Relaxed surfaces of Ta2Ge2C (P63/mmc)

Miller indices refer to the conventional cell with roughly a = 3.2 Å, c = 17.5 Å. A slab's termination, or an adsorbate's site, needn't be the most stable one. Unless it was free, the lattice is the bulk crystal's, which may come from another functional.

A (0001) slab (2 C, 4 Ge and 4 Ta atoms), relaxed in r2SCAN:
10
Lattice="3.1924 0 0 -1.5962 2.7647 0 0 0 29.9683" pbc="T T F"
Ge 0 1.843 7.209
Ta 1.596 0.922 9.439
C 0 0 10.622
Ta 0 1.843 11.826
Ge 1.596 0.922 13.785
Ge 1.596 0.922 16.183
Ta 0 1.843 18.142
C 0 0 19.346
Ta 1.596 0.922 20.529
Ge 0 1.843 22.76

A (0001) slab with O added as an adsorbate (6 C, 12 Ge, 1 O and 12 Ta atoms), relaxed in r2SCAN with the first 21 atoms held:
31
Lattice="0 5.5293 0 -4.7885 2.7647 0 0 0 29.9683" pbc="T T F"
Ge -3.192 1.843 5.959
Ge 0 1.843 5.959
Ge -1.596 4.608 5.959
Ta -1.596 0.922 8.189
Ta -3.192 3.686 8.189
Ta 0 3.686 8.189
C 0 0 9.372
C -1.596 2.765 9.372
C -3.192 5.529 9.372
Ta -3.192 1.843 10.576
Ta 0 1.843 10.576
Ta -1.596 4.608 10.576
Ge -1.596 0.922 12.535
Ge -3.192 3.686 12.535
Ge 0 3.686 12.535
Ge -1.596 0.922 14.933
Ge -3.192 3.686 14.933
Ge 0 3.686 14.933
Ta -3.192 1.843 16.892
Ta 0 1.843 16.892
Ta -1.596 4.608 16.892
C -0.019 0.011 18.087
C -1.596 2.742 18.087
C -3.173 5.54 18.088
Ta -3.192 3.686 19.242
Ta 0 3.687 19.242
Ta -1.597 0.921 19.387
O -1.598 6.45 21.396
Ge -3.435 1.988 21.532
Ge -1.592 4.325 21.532
Ge -4.544 4.749 21.532
